Relaxed structures: P4/nmm CaHBr(001) on I-4 Cu2ZnSnS4(001)

4 cells of CaHBr(001) on 2 of Cu2ZnSnS4(001), with [010] along [110]; the film is strained by −0.7% and −0.7% in the plane and +0.9% along its normal. The learned potential PET-MAD placed the film on the substrate, for up to three pairs of terminations. DFT then relaxed up to 6 Å on each side of the interface, with the rest of the substrate held and the rest of the film rigid, and the same atoms of each slab alone.

The interface (24 Br, 24 Ca, 20 Cu, 24 H, 40 S, 10 Sn and 10 Zn atoms), relaxed in r2SCAN+rVV10:
152
Lattice="5.3958 5.3958 0 -5.3958 5.3958 0 0 0 64" pbc="T T F"
Cu 2.668 2.717 7.567
Zn 0.033 10.752 7.74
S -1.291 3.991 8.127
S 1.276 6.786 8.123
S 1.306 1.464 8.523
S -1.312 9.31 8.519
Cu -0.228 2.874 9.74
Sn -2.445 5.202 9.715
Sn 2.458 5.595 9.705
Cu 0.237 7.917 9.737
S -1.304 1.371 11.111
S 1.247 4.002 11.109
S -1.238 6.794 11.115
S 1.303 9.428 11.107
Zn -2.701 2.701 12.417
Zn 2.698 2.699 12.389
Cu 0.001 5.392 12.432
Cu 5.391 5.397 12.4
S -1.393 4.125 13.708
S 4.003 4.125 13.708
S -4.003 6.666 13.708
S 1.393 6.666 13.708
Sn 0 2.698 15.1
Cu -2.698 5.396 15.1
Cu 2.698 5.396 15.1
Sn 0 8.094 15.1
S -3.968 4.091 16.492
S 1.427 4.091 16.492
S -1.427 6.701 16.492
S 3.968 6.701 16.492
Zn 0 0 17.792
Cu -2.698 2.698 17.792
Cu 2.698 2.698 17.792
Zn 0 5.396 17.792
S 1.305 1.427 19.092
S -1.305 3.968 19.092
S 1.305 6.823 19.092
S -1.305 9.364 19.092
Cu 0 2.698 20.485
Sn -2.698 5.396 20.485
Sn 2.698 5.396 20.485
Cu 0 8.094 20.485
S -1.27 1.393 21.877
S 1.27 4.003 21.877
S -1.27 6.789 21.877
S 1.27 9.399 21.877
Cu 0 0 23.177
Zn -2.698 2.698 23.177
Zn 2.698 2.698 23.177
Cu 0 5.396 23.177
S -1.393 4.125 24.477
S 4.003 4.125 24.477
S -4.003 6.666 24.477
S 1.393 6.666 24.477
Sn 0 2.698 25.869
Cu -2.698 5.396 25.869
Cu 2.698 5.396 25.869
Sn 0 8.094 25.869
S -3.968 4.091 27.261
S 1.427 4.091 27.261
S -1.427 6.701 27.261
S 3.968 6.701 27.261
Cu 2.697 2.698 28.545
Zn 0 0 28.55
Cu -2.698 2.698 28.566
Zn -0.001 5.396 28.58
S 1.22 1.516 29.821
S -1.219 9.274 29.82
S -1.383 4.026 29.884
S 1.383 6.764 29.884
Sn 2.75 5.224 31.239
Sn -2.749 5.565 31.241
Cu -0.06 2.802 31.306
Cu 0.063 7.991 31.306
S -1.167 1.228 32.627
S 1.159 9.572 32.629
S 1.445 3.83 32.707
S -1.438 6.954 32.707
Cu 0.001 5.389 32.762
Zn 2.681 8.085 33.011
Br -1.379 4.009 35.3
Br 1.376 6.791 35.298
Br 1.33 1.345 35.357
Br -1.334 9.454 35.357
Ca 1.37 4.029 36.598
Ca -1.374 6.769 36.598
Ca -1.331 1.332 36.669
Ca -4.068 4.072 36.668
H -2.7 2.701 37.924
H 0.001 2.714 37.923
H 2.696 2.701 37.926
H -2.687 5.402 37.92
H -0.001 5.399 37.867
H 2.682 5.396 37.919
H -0.005 8.083 37.922
H -0.002 0.003 37.96
Ca 1.352 1.358 39.217
Ca 4.04 4.044 39.216
Ca -1.346 4.054 39.212
Ca 1.343 6.745 39.213
Br -1.351 1.352 40.534
Br -4.048 4.05 40.534
Br 1.347 4.05 40.534
Br -1.351 6.748 40.534
Br 1.349 1.353 43.227
Br -1.349 4.051 43.227
Br 4.047 4.051 43.227
Br 1.349 6.749 43.227
Ca -1.35 1.353 44.555
Ca -4.048 4.051 44.555
Ca 1.348 4.051 44.555
Ca -1.35 6.748 44.555
H -0.003 0.003 45.857
H -2.701 2.701 45.857
H 0 2.699 45.857
H 2.695 2.701 45.857
H -2.697 5.397 45.857
H -0.003 5.399 45.857
H 2.698 5.397 45.857
H 0 8.095 45.857
Ca 1.347 1.352 47.158
Ca -1.351 4.05 47.158
Ca 4.045 4.05 47.158
Ca 1.347 6.748 47.158
Br -1.351 1.352 48.486
Br -4.048 4.05 48.486
Br 1.347 4.05 48.486
Br -1.351 6.748 48.486
Br 1.349 1.353 51.179
Br -1.349 4.051 51.179
Br 4.047 4.051 51.179
Br 1.349 6.749 51.179
Ca 1.342 4.052 52.493
Ca -1.356 6.75 52.493
Ca 4.04 6.75 52.493
Ca 1.342 9.448 52.493
H -0.004 0.005 53.795
H -2.702 2.703 53.795
H -0.006 2.701 53.795
H 2.694 2.703 53.795
H -2.704 5.399 53.795
H -0.004 5.401 53.795
H 2.692 5.399 53.795
H -0.006 8.097 53.795
Ca 1.345 1.356 55.089
Ca -1.353 4.054 55.089
Ca 4.043 4.054 55.089
Ca 1.345 6.752 55.089
Br -1.352 1.357 56.457
Br -4.05 4.055 56.457
Br 1.346 4.055 56.457
Br -1.352 6.753 56.457

The strained slab of P4/nmm CaHBr(001) alone (24 Br, 24 Ca and 24 H atoms), relaxed in r2SCAN+rVV10:
72
Lattice="5.3958 5.3958 0 -5.3958 5.3958 0 0 0 34.56" pbc="T T F"
Br 1.348 1.353 6.678
Br -1.35 4.051 6.678
Br 4.046 4.051 6.678
Br 1.348 6.749 6.678
Ca -1.351 1.353 8.044
Ca -4.048 4.051 8.044
Ca 1.347 4.051 8.044
Ca -1.351 6.749 8.044
H -0.001 0.001 9.34
H -2.699 2.699 9.34
H -0.002 2.699 9.339
H 2.696 2.699 9.34
H -2.699 5.397 9.339
H -0.001 5.397 9.34
H 2.696 5.397 9.339
H -0.002 8.095 9.339
Ca 1.348 1.351 10.642
Ca -1.349 4.049 10.642
Ca 4.046 4.049 10.642
Ca 1.348 6.747 10.642
Br -1.348 1.349 11.958
Br -4.046 4.047 11.958
Br 1.35 4.047 11.958
Br -1.348 6.745 11.958
Br -1.346 4.048 14.652
Br -4.044 6.746 14.652
Br 1.352 6.746 14.652
Br -1.346 9.444 14.652
Ca -1.347 1.35 15.979
Ca -4.045 4.048 15.979
Ca 1.351 4.048 15.979
Ca -1.347 6.746 15.979
H 0 0 17.282
H -2.698 2.698 17.282
H 0.003 2.697 17.282
H 2.697 2.698 17.282
H -2.695 5.394 17.282
H -0.001 5.396 17.282
H 2.701 5.394 17.282
H 0.003 8.092 17.282
Ca 1.35 1.349 18.583
Ca -1.348 4.047 18.583
Ca 4.048 4.047 18.583
Ca 1.35 6.745 18.583
Br -1.348 1.349 19.911
Br -4.046 4.047 19.911
Br 1.35 4.047 19.911
Br -1.348 6.745 19.911
Br -1.346 4.048 22.604
Br -4.044 6.746 22.604
Br 1.352 6.746 22.604
Br -1.346 9.444 22.604
Ca 1.345 4.05 23.918
Ca -1.353 6.747 23.918
Ca 4.043 6.747 23.918
Ca 1.345 9.445 23.918
H -0.001 0.002 25.22
H -2.699 2.7 25.22
H -0.004 2.699 25.22
H 2.697 2.7 25.22
H -2.701 5.396 25.22
H -0.001 5.398 25.22
H 2.694 5.396 25.22
H -0.003 8.094 25.22
Ca 1.348 1.353 26.513
Ca -1.35 4.051 26.513
Ca 4.046 4.051 26.513
Ca 1.348 6.749 26.513
Br -1.35 1.354 27.882
Br -4.048 4.052 27.882
Br 1.348 4.052 27.882
Br -1.35 6.75 27.882

The interface (24 Br, 24 Ca, 20 Cu, 24 H, 40 S, 10 Sn and 10 Zn atoms), relaxed in r2SCAN+rVV10:
152
Lattice="5.3958 5.3958 0 -5.3958 5.3958 0 0 0 64" pbc="T T F"
Sn -2.011 4.812 7.4
Cu -0.123 2.827 8.319
S 1.45 4.235 8.518
S 3.944 6.588 8.519
S -4.053 4.078 8.619
S -1.204 6.821 8.601
Zn 2.673 2.724 9.69
Cu 0.039 0.102 9.79
Zn 2.616 7.963 9.774
Cu -0.026 5.345 9.852
S 4.023 4.155 11.135
S -1.45 4.073 11.205
S 1.371 6.588 11.225
S -3.949 6.685 11.19
Sn 0.007 2.693 12.532
Sn -0.009 8.102 12.515
Cu -2.689 5.389 12.574
Cu 2.738 5.356 12.568
S -3.968 4.091 13.966
S 1.427 4.091 13.966
S -1.427 6.701 13.966
S 3.968 6.701 13.966
Zn 0 0 15.266
Cu -2.698 2.698 15.266
Cu 2.698 2.698 15.266
Zn 0 5.396 15.266
S 1.305 1.427 16.566
S -1.305 3.968 16.566
S 1.305 6.823 16.566
S -1.305 9.364 16.566
Cu 0 2.698 17.958
Sn -2.698 5.396 17.958
Sn 2.698 5.396 17.958
Cu 0 8.094 17.958
S -1.27 1.393 19.35
S 1.27 4.003 19.35
S -1.27 6.789 19.35
S 1.27 9.399 19.35
Cu 0 0 20.65
Zn -2.698 2.698 20.65
Zn 2.698 2.698 20.65
Cu 0 5.396 20.65
S -1.393 4.125 21.95
S 4.003 4.125 21.95
S -4.003 6.666 21.95
S 1.393 6.666 21.95
Sn 0 2.698 23.342
Cu -2.698 5.396 23.342
Cu 2.698 5.396 23.342
Sn 0 8.094 23.342
S -3.968 4.091 24.735
S 1.427 4.091 24.735
S -1.427 6.701 24.735
S 3.968 6.701 24.735
Zn 0 0 26.035
Cu -2.698 2.698 26.035
Cu 2.698 2.698 26.035
Zn 0 5.396 26.035
S 1.305 1.427 27.334
S -1.305 3.968 27.334
S 1.305 6.823 27.334
S -1.305 9.364 27.334
Cu 0.054 2.75 28.709
Sn 2.696 5.388 28.744
Sn -2.625 5.463 28.746
Cu -0.16 7.932 28.688
S 1.229 9.351 29.842
S -1.23 1.41 30.058
S 1.28 4.016 30.141
S -1.287 6.796 30.288
Cu -5.031 5.385 31.337
Cu 0.063 5.391 31.548
Zn 2.695 2.88 31.625
Zn 1.852 8.768 31.924
Sn 3.793 6.596 32.632
S -1.302 3.827 32.72
S 1.236 1.52 32.846
S -1.164 9.548 32.821
S 1.337 6.764 32.864
Cu -2.806 5.291 33.254
Br 1.379 4.063 35.505
Br -1.325 6.737 35.454
Br -1.317 1.354 35.585
Br -4.012 4.059 35.554
Ca -1.301 4.08 36.815
Ca 1.356 6.735 36.796
Ca -3.987 6.768 36.801
Ca -1.333 9.424 36.787
H -2.662 2.699 38.094
H 0.034 2.703 38.099
H -5.367 5.406 38.089
H -2.653 5.416 38.11
H 0.028 5.412 38.114
H 2.732 5.401 38.1
H -2.655 8.095 38.106
H 0.021 8.089 38.091
Ca -1.316 1.353 39.388
Ca -4.015 4.054 39.37
Ca 1.385 4.055 39.387
Ca -1.315 6.753 39.412
Br -1.315 4.054 40.715
Br -4.013 6.752 40.715
Br 1.383 6.752 40.715
Br -1.315 9.45 40.715
Br -1.313 1.357 43.408
Br -4.011 4.055 43.408
Br 1.385 4.055 43.408
Br -1.313 6.753 43.408
Ca -1.314 4.055 44.736
Ca -4.012 6.753 44.736
Ca 1.384 6.753 44.736
Ca -1.314 9.45 44.736
H -2.662 2.703 46.038
H 0.032 2.705 46.038
H -5.36 5.401 46.038
H -2.666 5.403 46.038
H 0.036 5.401 46.038
H 2.73 5.403 46.038
H -2.662 8.099 46.038
H 0.032 8.101 46.038
Ca -1.315 1.356 47.339
Ca -4.013 4.054 47.339
Ca 1.383 4.054 47.339
Ca -1.315 6.752 47.339
Br -1.315 4.054 48.667
Br -4.013 6.752 48.667
Br 1.383 6.752 48.667
Br -1.315 9.45 48.667
Br -1.313 1.357 51.36
Br -4.011 4.055 51.36
Br 1.385 4.055 51.36
Br -1.313 6.753 51.36
Ca -1.32 4.056 52.674
Ca -4.018 6.754 52.674
Ca 1.378 6.754 52.674
Ca -1.32 9.452 52.674
H -2.669 2.705 53.976
H 0.032 2.707 53.976
H -5.367 5.403 53.976
H -2.666 5.405 53.976
H 0.029 5.403 53.976
H 2.73 5.405 53.976
H -2.669 8.101 53.976
H 0.032 8.103 53.976
Ca -1.317 1.36 55.27
Ca -4.015 4.058 55.27
Ca 1.381 4.058 55.27
Ca -1.317 6.756 55.27
Br -1.317 4.059 56.638
Br -4.015 6.757 56.638
Br 1.381 6.757 56.638
Br -1.317 9.455 56.638
